Relaxed crystal structures

Na2Cu5Ge4O14 (P-1), relaxed in r2SCAN+U:
{"group": "P-1", "cell": {"a": 5.928, "b": 7.865, "c": 8.236, "alpha": 63.91, "beta": 87.29, "gamma": 69.88}, "sites": [["Na", "2i", 0.2707, 0.861, 0.4506], ["Cu", "1a", 0, 0, 0], ["Cu", "2i", 0.0867, 0.6046, 0.8227], ["Cu", "2i", 0.3146, 0.5793, 0.2693], ["Ge", "2i", 0.1795, 0.2253, 0.5819], ["Ge", "2i", 0.4904, 0.7605, 0.8611], ["O", "2i", 0.0282, 0.8064, 0.255], ["O", "2i", 0.0692, 0.1936, 0.4093], ["O", "2i", 0.2052, 0.3632, 0.0498], ["O", "2i", 0.2922, 0.4183, 0.5199], ["O", "2i", 0.2957, 0.7839, 0.0222], ["O", "2i", 0.4097, 0.6263, 0.7626], ["O", "2i", 0.4488, 1.0061, 0.6929]]}
